Relaxed structures from a DFT study of the (11-25) twin boundary in WC-type TaN

They can include metastable forms and reference structures, such as a clean host or a free molecule. Learned potentials proposed many of the starting structures, and made any amorphous part.

One form of the boundary (50 N and 50 Ta atoms), relaxed in r2SCAN:
100
Lattice="5.0862 0 0 -2.5431 7.8877 0 0 0 27.6364" pbc="T T T"
Ta 1.645 5.682 0.151
N -0.045 2.434 0.368
Ta -0.898 7.052 0.673
N 2.485 3.811 0.928
Ta 4.195 0.539 1.191
N -0.05 5.169 1.475
Ta 1.658 1.906 1.713
N 2.485 6.529 2.024
Ta -0.894 3.273 2.242
N 2.477 0.043 2.495
Ta 1.611 4.605 2.919
N -0.015 1.419 3.055
Ta -0.937 5.977 3.358
N 2.566 2.746 3.475
Ta 1.587 7.431 3.854
N -0.141 4.107 4.019
Ta 1.731 1.178 4.495
N 2.432 5.545 4.78
N -0.055 6.997 4.947
Ta 4.293 2.303 4.998
Ta -1.709 6.964 6.042
N 2.622 2.306 6.184
Ta 0.831 5.688 6.378
N 0.168 1.004 6.716
Ta 3.427 4.231 6.949
Ta 0.936 2.844 7.436
N 0.026 7.418 7.431
N 2.527 6.111 7.807
Ta 3.471 1.428 7.965
N 0.039 4.719 8.294
Ta 0.907 0.117 8.62
N 2.616 3.355 8.807
Ta 0.877 6.606 9.145
N 0.057 2.007 9.361
Ta -1.654 5.238 9.645
N 2.601 0.628 9.929
Ta 0.896 3.873 10.164
N 2.59 7.142 10.472
Ta 3.445 2.509 10.703
N 0.042 5.767 10.998
Ta 0.897 1.154 11.267
N 2.592 4.399 11.514
Ta 0.896 7.672 11.806
N 0.049 3.036 12.06
Ta -1.649 6.298 12.331
N 2.591 1.677 12.602
Ta 0.896 4.926 12.862
N 0.049 0.312 13.141
Ta 3.442 3.561 13.4
N 0.046 6.825 13.667
Ta 0.898 2.206 13.969
N 2.588 5.453 14.187
Ta 3.441 0.836 14.491
N 0.058 4.077 14.746
Ta -1.652 7.348 15.009
N 2.593 2.719 15.293
Ta 0.885 5.982 15.531
N 0.058 1.359 15.843
Ta 3.437 4.615 16.06
N 0.066 7.845 16.313
Ta 0.932 3.283 16.737
N 2.558 6.469 16.873
Ta 3.48 1.911 17.176
N -0.023 5.141 17.294
Ta 0.956 0.457 17.672
N 2.685 3.781 17.837
Ta 0.812 6.71 18.313
N 0.111 2.342 18.598
N 2.598 0.891 18.765
Ta -1.75 5.585 18.816
Ta 4.252 0.924 19.86
N -0.079 5.581 20.002
Ta 1.712 2.2 20.196
N 2.375 6.883 20.534
Ta -0.884 3.657 20.767
N 2.517 0.47 21.249
Ta 1.607 5.043 21.254
N 0.016 1.777 21.625
Ta -0.928 6.46 21.783
N 2.504 3.168 22.112
Ta 1.636 7.77 22.438
N -0.073 4.532 22.625
Ta 1.666 1.282 22.963
N 2.486 5.88 23.179
Ta 4.197 2.649 23.464
N -0.058 7.259 23.747
Ta 1.647 4.014 23.983
N -0.047 0.746 24.291
Ta -0.902 5.379 24.521
N 2.501 2.121 24.816
Ta 1.646 6.733 25.086
N -0.049 3.489 25.332
Ta 1.647 0.216 25.624
N 2.494 4.851 25.878
Ta 4.192 1.589 26.15
N -0.048 6.211 26.42
Ta 1.647 2.962 26.681
N 2.494 7.576 26.959
Ta -0.898 4.326 27.218
N 2.497 1.063 27.485

One form of the boundary (46 N and 46 Ta atoms), relaxed in r2SCAN:
92
Lattice="5.0862 0 0 -2.5431 7.8877 0 0 0 25.5451" pbc="T T T"
Ta 1.671 6.053 0.159
N -0.024 2.803 0.441
Ta -0.866 7.419 0.696
N 2.526 4.166 0.976
Ta 4.233 0.906 1.225
N -0.038 5.539 1.507
Ta 1.683 2.272 1.776
N 2.506 6.913 2.004
Ta -0.872 3.605 2.39
N 2.548 0.401 2.549
Ta 1.63 4.999 2.829
N 0.03 1.732 3.016
Ta -0.922 6.409 3.386
N 2.51 3.135 3.611
Ta 1.706 7.849 3.921
N -0.146 4.538 4.189
Ta 1.654 1.254 4.453
N 2.475 5.949 4.479
N -0.009 7.411 5.171
Ta 3.083 3.717 5.566
Ta 0.867 5.591 5.609
N 0.039 0.72 5.748
Ta 0.665 2.64 6.58
Ta 3.396 1.093 6.88
N 2.52 5.697 6.965
N 0.047 4.482 7.369
Ta -1.695 7.609 7.473
N 2.523 2.987 7.737
Ta 0.895 6.255 8.228
N 0.009 1.606 8.367
Ta 3.42 4.882 8.624
N 2.549 0.277 8.894
Ta 0.866 3.516 9.191
N 2.592 6.787 9.47
Ta 3.401 2.141 9.677
N 0.016 5.403 10.033
Ta 0.871 0.778 10.231
N 2.569 4.036 10.522
Ta 0.866 7.316 10.8
N 0.012 2.664 11.053
Ta -1.673 5.932 11.331
N 2.563 1.316 11.582
Ta 0.869 4.566 11.872
N -2.521 7.832 12.12
Ta 3.412 3.202 12.411
N 0.019 6.457 12.663
Ta 0.872 1.835 12.932
N 2.567 5.085 13.214
Ta 3.409 0.468 13.468
N 0.017 3.722 13.748
Ta -1.69 6.982 13.998
N 2.581 2.349 14.28
Ta 0.861 5.615 14.548
N 0.037 0.974 14.777
Ta 3.415 4.283 15.163
N -0.005 7.487 15.321
Ta 0.913 2.889 15.602
N 2.513 6.155 15.789
Ta 3.465 1.478 16.159
N 0.033 4.753 16.384
Ta 0.837 0.039 16.693
N 2.689 3.35 16.962
Ta 0.889 6.634 17.226
N 0.069 1.938 17.252
N 2.552 0.477 17.943
Ta -0.54 4.17 18.339
Ta 1.676 2.296 18.382
N 2.504 7.167 18.52
Ta 1.878 5.248 19.353
N 0.023 2.19 19.737
Ta -0.853 6.795 19.653
N 2.496 3.405 20.141
Ta 4.238 0.278 20.245
N 0.02 4.901 20.509
Ta 1.648 1.633 21.001
N 2.534 6.281 21.139
Ta -0.877 3.006 21.396
N -0.006 7.61 21.667
Ta 1.677 4.372 21.964
N -0.049 1.101 22.242
Ta -0.858 5.747 22.449
N 2.527 2.484 22.805
Ta 1.672 7.11 23.003
N -0.026 3.852 23.294
Ta 1.677 0.572 23.573
N 2.531 5.223 23.825
Ta 4.216 1.956 24.103
N -0.019 6.571 24.355
Ta 1.674 3.322 24.645
N 5.065 0.056 24.893
Ta -0.869 4.685 25.184
N 2.524 1.43 25.436

One form of the boundary (48 N and 48 Ta atoms), relaxed in r2SCAN:
96
Lattice="5.0862 0 0 -2.5431 7.8877 0 0 0 26.7648" pbc="T T T"
Ta 1.717 5.722 0.178
N 0.03 2.455 0.42
Ta -0.826 7.085 0.724
N 2.566 3.833 0.956
Ta 4.271 0.558 1.264
N 0.024 5.22 1.5
Ta 1.735 1.921 1.769
N 2.539 6.565 2.086
Ta -0.814 3.317 2.261
N 2.566 0.043 2.614
Ta 1.721 4.637 2.872
N 0.058 1.429 3.138
Ta -0.886 6.071 3.442
N 2.611 2.753 3.476
N -0.021 4.196 4.018
Ta 1.694 7.44 4.001
Ta 1.739 0.99 4.564
N 2.478 5.478 4.736
Ta 4.227 2.389 4.899
N -0.018 7.04 5.19
Ta 0.664 5.203 5.677
N 2.56 2.35 6.03
N 0.034 0.923 6.192
Ta 3.201 4.379 6.646
Ta 0.895 2.79 7.138
N 2.445 6.081 7.509
Ta 3.426 1.426 7.652
N -0.039 4.734 7.89
Ta 0.814 0.025 8.085
N 2.542 3.347 8.505
Ta 0.809 6.583 8.714
N -0.014 1.959 9.001
Ta 3.365 5.232 9.278
N 2.516 0.595 9.532
Ta 0.819 3.853 9.798
N 2.513 7.118 10.057
Ta 3.367 2.474 10.332
N -0.022 5.752 10.609
Ta 0.827 1.109 10.852
N 2.517 4.374 11.145
Ta 0.819 7.639 11.402
N -0.021 2.999 11.673
Ta -1.722 6.276 11.948
N 2.515 1.636 12.216
Ta 0.821 4.902 12.473
N -0.024 0.276 12.751
Ta 3.364 3.527 13.006
N -0.03 6.802 13.286
Ta 0.826 2.166 13.56
N 2.513 5.433 13.803
Ta 3.37 0.803 14.107
N -0.023 4.055 14.338
Ta -1.728 7.33 14.647
N 2.519 2.668 14.882
Ta 0.808 5.966 15.151
N 0.004 1.323 15.469
Ta 3.357 4.571 15.643
N -0.023 7.845 15.996
Ta 0.822 3.251 16.254
N 2.486 6.459 16.521
Ta 3.429 1.817 16.824
N -0.068 5.134 16.859
Ta 0.849 0.448 17.383
N 2.564 3.691 17.4
Ta 0.804 6.898 17.947
N 0.065 2.41 18.119
Ta -1.684 5.498 18.282
N 2.561 0.848 18.573
Ta 1.879 2.685 19.06
N -0.017 5.537 19.413
N 2.509 6.965 19.575
Ta -0.658 3.509 20.028
Ta 1.648 5.098 20.521
N 0.098 1.807 20.891
Ta -0.883 6.462 21.035
N 2.582 3.154 21.272
Ta 1.729 7.862 21.467
N 0.002 4.541 21.888
Ta 1.734 1.305 22.097
N 2.557 5.928 22.383
Ta -0.822 2.656 22.661
N 0.027 7.293 22.915
Ta 1.724 4.035 23.18
N 0.03 0.769 23.44
Ta -0.824 5.414 23.715
N 2.565 2.135 23.991
Ta 1.716 6.779 24.234
N 0.027 3.514 24.528
Ta 1.724 0.249 24.784
N 2.564 4.889 25.055
Ta 4.265 1.612 25.331
N 0.028 6.252 25.598
Ta 1.722 2.986 25.856
N 2.567 7.611 26.134
Ta -0.82 4.361 26.389
N 2.573 1.086 26.668

One form of the boundary (90 N and 90 Ta atoms), relaxed in r2SCAN:
180
Lattice="10.1724 0 0 -2.5431 7.8877 0 0 0 25.4013" pbc="T T T"
Ta 0.366 5.036 0.014
N 3.763 1.771 0.239
N 8.85 1.78 0.236
Ta 7.997 6.416 0.52
Ta 2.912 6.405 0.55
N 1.209 3.153 0.776
N 6.293 3.152 0.781
Ta 0.377 7.761 1.086
Ta 5.46 7.78 1.071
N -1.323 4.527 1.322
N 3.759 4.539 1.317
Ta 5.463 1.238 1.61
Ta 0.383 1.251 1.58
N 1.196 5.873 1.917
N 6.279 5.914 1.855
Ta 2.918 2.634 2.071
Ta 7.989 2.632 2.107
N -1.323 7.267 2.412
N 3.765 7.254 2.436
Ta 5.454 3.982 2.664
Ta 0.347 3.943 2.754
N 3.788 0.722 2.935
N 8.867 0.789 2.993
Ta 7.971 5.393 3.179
N 1.272 2.065 3.274
N 6.299 2.089 3.337
Ta 2.881 5.366 3.274
Ta 0.327 6.685 3.834
Ta 5.448 6.816 3.785
N 3.723 3.5 3.861
N 8.692 3.539 3.927
Ta 5.476 0.198 4.432
Ta 0.404 0.312 4.363
N 6.322 4.939 4.398
N 1.199 4.843 4.493
Ta 2.947 1.667 4.663
Ta 7.797 1.793 4.749
N -1.419 6.224 4.917
N 3.799 6.294 5.032
Ta 4.692 4.517 5.497
N 1.255 1.783 5.74
N 8.917 0.323 5.9
N 3.874 0.278 5.989
Ta 7.921 4.637 5.988
Ta 1.902 3.915 6.156
Ta -0.38 2.187 6.826
Ta 4.887 2.08 6.859
N 6.381 5.366 7.093
N 1.32 5.457 7.243
Ta 2.186 0.814 7.337
Ta 7.26 0.713 7.351
N 3.898 4.064 7.571
N -1.19 4.022 7.685
Ta 2.172 7.269 7.798
Ta 7.244 7.281 7.759
N 1.337 2.709 8.186
N 6.382 2.563 8.276
Ta -0.372 5.892 8.381
Ta 4.738 5.892 8.369
N 3.86 1.274 8.674
N 8.973 1.283 8.655
Ta 7.248 4.49 8.899
Ta 2.199 4.551 8.947
N -1.226 7.801 9.192
N 3.871 7.787 9.226
Ta -0.367 3.181 9.488
Ta 4.718 3.156 9.475
N 1.326 6.44 9.748
N 6.42 6.413 9.705
Ta 2.17 1.798 10.01
Ta 7.256 1.781 10.026
N -1.216 5.067 10.267
N 3.882 5.066 10.278
Ta 4.714 0.421 10.548
Ta 9.808 0.42 10.518
N 1.334 3.693 10.824
N 6.414 3.679 10.814
Ta 4.718 6.947 11.07
Ta -0.373 6.95 11.068
N 3.869 2.312 11.355
N 8.958 2.316 11.355
Ta 2.177 5.587 11.62
Ta 7.261 5.576 11.598
N 1.325 0.95 11.884
N 6.411 0.954 11.902
Ta 4.718 4.205 12.143
Ta -0.37 4.212 12.15
N 1.323 7.477 12.423
N 6.408 7.472 12.406
Ta 2.177 2.841 12.693
Ta 7.264 2.852 12.715
N -1.221 6.108 12.936
N 3.866 6.117 12.94
Ta -0.368 1.472 13.221
Ta 4.717 1.483 13.251
N 1.336 4.736 13.481
N 6.42 4.735 13.477
Ta 2.169 0.108 13.772
Ta 7.252 0.126 13.787
N 3.871 3.349 14.017
N 8.952 3.361 14.023
Ta 7.247 6.636 14.281
Ta 2.166 6.65 14.311
N 1.35 1.973 14.555
N 6.433 2.014 14.618
Ta -0.359 5.256 14.808
Ta 4.711 5.253 14.771
N 3.864 0.634 15.137
N 8.953 0.621 15.112
Ta 2.176 3.906 15.364
Ta 7.282 3.945 15.454
N 3.841 7.166 15.635
N -1.238 7.099 15.694
Ta -0.342 2.495 15.88
Ta 4.748 2.522 15.974
N 1.33 5.799 16.037
N 6.357 5.822 15.974
Ta 2.182 1.072 16.486
Ta 7.302 1.202 16.534
N -1.063 4.349 16.628
N 3.906 4.387 16.562
N 1.307 2.948 17.099
Ta 7.226 7.576 17.064
Ta 2.153 7.689 17.132
N 6.43 3.044 17.194
Ta -0.168 6.095 17.45
Ta 4.682 6.221 17.364
N 9.048 1.663 17.618
N 3.83 1.593 17.733
Ta 2.937 3.371 18.198
N 6.374 6.105 18.441
N -1.288 7.565 18.601
Ta -0.292 3.25 18.689
N 3.755 7.61 18.69
Ta 5.728 3.973 18.857
Ta 8.009 5.701 19.526
Ta 2.742 5.807 19.559
N 1.248 2.522 19.794
N 6.31 2.431 19.944
Ta 5.444 7.074 20.037
Ta 0.37 7.174 20.052
N 3.731 3.824 20.272
N 8.819 3.866 20.386
Ta 0.386 0.607 20.46
Ta 5.457 0.619 20.499
N 6.292 5.179 20.886
N 1.247 5.324 20.977
Ta 2.891 1.996 21.07
Ta 8.001 1.996 21.081
N -1.344 6.605 21.356
N 3.769 6.614 21.375
Ta 5.43 3.336 21.648
Ta 0.381 3.398 21.599
N 3.758 0.1 21.926
N 8.856 0.087 21.893
Ta 2.911 4.731 22.176
Ta 7.996 4.707 22.189
N 6.303 1.447 22.448
N 1.21 1.475 22.406
Ta 0.374 6.107 22.726
Ta 5.46 6.089 22.711
N 3.747 2.822 22.978
N 8.845 2.821 22.968
Ta -2.178 7.468 23.219
Ta 2.915 7.467 23.248
N 1.215 4.209 23.515
N 6.296 4.195 23.524
Ta 2.911 0.94 23.771
Ta 8.003 0.937 23.769
N -1.329 5.572 24.055
N 3.76 5.576 24.056
Ta 0.368 2.312 24.298
Ta 5.452 2.3 24.321
N 1.218 6.934 24.603
N 6.304 6.938 24.585
Ta 2.911 3.682 24.844
Ta 8 3.676 24.851
N 1.221 0.416 25.106
N 6.306 0.41 25.124
Ta 5.452 5.047 25.393

The cleaved cell (50 N and 50 Ta atoms, net moment 2.3 μB), relaxed in r2SCAN:
100
Lattice="5.0862 0 0 -2.5431 7.8877 0 0 0 40.6364" pbc="T T F"
N 2.567 2.516 6.681
Ta 0.912 5.728 6.927
Ta 3.367 4.213 7.228
N 0.114 7.465 7.651
Ta 0.91 2.887 7.768
Ta 3.416 1.467 8.238
N 2.544 6.063 8.201
N 0.069 4.781 8.635
Ta 0.925 0.059 8.815
N 2.584 3.384 9.161
Ta 0.905 6.636 9.474
N 0.048 2.004 9.669
Ta -1.649 5.255 9.967
N 2.591 0.647 10.215
Ta 0.892 3.877 10.489
N 2.61 7.158 10.761
Ta 3.445 2.516 11.006
N 0.052 5.784 11.32
Ta 0.897 1.156 11.54
N 2.592 4.41 11.83
Ta 0.9 7.687 12.108
N 0.052 3.04 12.369
Ta -1.644 6.311 12.637
N 2.59 1.684 12.903
Ta 0.899 4.937 13.171
N 0.054 0.323 13.438
Ta 3.444 3.57 13.702
N 0.05 6.837 13.973
Ta 0.902 2.212 14.266
N 2.591 5.464 14.492
Ta 3.444 0.845 14.791
N 0.061 4.085 15.051
Ta -1.649 7.359 15.311
N 2.596 2.728 15.596
Ta 0.888 5.992 15.835
N 0.061 1.369 16.145
Ta 3.44 4.625 16.362
N 0.07 7.855 16.616
Ta 0.935 3.292 17.038
N 2.562 6.478 17.177
Ta 3.483 1.92 17.478
N -0.021 5.151 17.597
Ta 0.959 0.466 17.974
N 2.688 3.789 18.138
Ta 0.814 6.717 18.617
N 0.113 2.351 18.9
N 2.601 0.899 19.067
Ta -1.747 5.592 19.117
Ta 4.254 0.932 20.162
N -0.076 5.589 20.303
Ta 1.713 2.207 20.498
N 2.377 6.891 20.835
Ta -0.882 3.665 21.068
N 2.519 0.477 21.551
Ta 1.61 5.051 21.556
N 0.019 1.784 21.927
Ta -0.925 6.467 22.084
N 2.506 3.176 22.414
Ta 1.639 7.778 22.739
N -0.07 4.54 22.926
Ta 1.669 1.289 23.265
N 2.489 5.888 23.48
Ta 4.199 2.657 23.765
N -0.056 7.267 24.049
Ta 1.649 4.022 24.283
N -0.045 0.752 24.593
Ta -0.899 5.387 24.822
N 2.503 2.128 25.117
Ta 1.648 6.741 25.388
N -0.047 3.496 25.632
Ta 1.648 0.223 25.927
N 2.497 4.859 26.178
Ta 4.194 1.596 26.452
N -0.045 6.22 26.722
Ta 1.649 2.97 26.979
N 2.494 7.582 27.264
Ta -0.893 4.336 27.515
N 2.498 1.069 27.784
Ta 1.649 5.69 28.092
N -0.046 2.441 28.304
Ta -0.9 7.057 28.617
N 2.493 3.82 28.861
Ta 4.189 0.534 29.134
N -0.034 5.179 29.413
Ta 1.662 1.922 29.644
N 2.49 6.543 29.97
Ta -0.894 3.289 30.168
N 2.465 0.035 30.467
Ta 1.645 4.622 30.871
N -0.057 1.423 30.984
Ta -0.889 5.979 31.315
N 2.572 2.723 31.418
Ta 1.593 7.444 31.845
N -0.104 4.093 31.966
Ta 1.702 0.996 32.313
N 2.496 5.616 32.612
Ta 4.231 2.292 32.788
N -0.074 7.016 33.087
N 0.008 0.603 33.61
Ta -1.75 6.707 33.955

The cleaved cell (50 N and 50 Ta atoms, net moment 0.9 μB), relaxed in r2SCAN:
100
Lattice="5.0862 0 0 -2.5431 7.8877 0 0 0 40.6364" pbc="T T F"
N -0.071 7.04 6.731
N 2.573 5.244 7.334
Ta 3.498 0.575 7.512
Ta -1.688 6.961 7.835
N 2.648 2.314 8.303
Ta 0.902 5.682 8.359
N 0.036 0.924 8.843
Ta 3.389 4.204 8.877
N 0.088 7.544 9.294
Ta 0.923 2.804 9.451
N 2.571 6.119 9.814
Ta 3.457 1.502 10.107
N 0.051 4.757 10.287
Ta 0.9 0.114 10.6
N 2.588 3.392 10.854
Ta 0.898 6.623 11.122
N 0.07 2.019 11.401
Ta -1.645 5.262 11.633
N 2.6 0.645 11.957
Ta 0.896 3.902 12.167
N 2.593 7.16 12.469
Ta 3.445 2.544 12.742
N 0.051 5.792 12.996
Ta 0.903 1.173 13.278
N 2.595 4.43 13.528
Ta 0.901 7.691 13.808
N 0.058 3.062 14.078
Ta -1.643 6.319 14.333
N 2.594 1.697 14.623
Ta 0.901 4.95 14.868
N 0.053 0.332 15.149
Ta 3.447 3.587 15.413
N 0.051 6.847 15.675
Ta 0.903 2.228 15.979
N 2.592 5.477 16.195
Ta 3.445 0.858 16.499
N 0.063 4.101 16.758
Ta -1.647 7.371 17.016
N 2.598 2.741 17.306
Ta 0.89 6.004 17.539
N 0.063 1.381 17.854
Ta 3.441 4.639 18.069
N 0.071 7.867 18.322
Ta 0.937 3.306 18.747
N 2.563 6.491 18.883
Ta 3.485 1.933 19.185
N -0.02 5.165 19.302
Ta 0.961 0.479 19.68
N 2.691 3.804 19.847
Ta 0.815 6.731 20.321
N 0.116 2.364 20.607
N 2.603 0.911 20.773
Ta -1.746 5.605 20.825
Ta 4.256 0.944 21.868
N -0.073 5.601 22.008
Ta 1.716 2.219 22.205
N 2.38 6.901 22.539
Ta -0.879 3.676 22.774
N 2.522 0.489 23.256
Ta 1.614 5.061 23.262
N 0.022 1.796 23.631
Ta -0.922 6.478 23.791
N 2.51 3.187 24.119
Ta 1.641 7.789 24.445
N -0.067 4.551 24.631
Ta 1.672 1.301 24.97
N 2.492 5.899 25.185
Ta 4.202 2.668 25.472
N -0.053 7.277 25.753
Ta 1.651 4.033 25.991
N -0.042 0.764 26.296
Ta -0.897 5.396 26.531
N 2.505 2.139 26.82
Ta 1.652 6.752 27.092
N -0.045 3.508 27.341
Ta 1.651 0.235 27.629
N 2.503 4.869 27.883
Ta 4.195 1.61 28.158
N -0.044 6.224 28.424
Ta 1.653 2.982 28.683
N 2.498 7.597 28.964
Ta -0.889 4.34 29.244
N 2.498 1.081 29.476
Ta 1.65 5.704 29.787
N -0.059 2.459 30.034
Ta -0.894 7.066 30.31
N 2.513 3.825 30.564
Ta 4.189 0.55 30.836
N -0.047 5.176 31.085
Ta 1.644 1.944 31.327
N 2.487 6.579 31.635
Ta -0.9 3.282 32.011
N 2.469 0.078 32.151
Ta 1.634 4.607 32.519
N 0.024 1.362 32.603
Ta -0.953 6.081 33.043
N 2.44 2.796 33.113
Ta 1.833 7.56 33.573
N 0.068 4.558 33.697
Ta 1.728 0.986 33.905
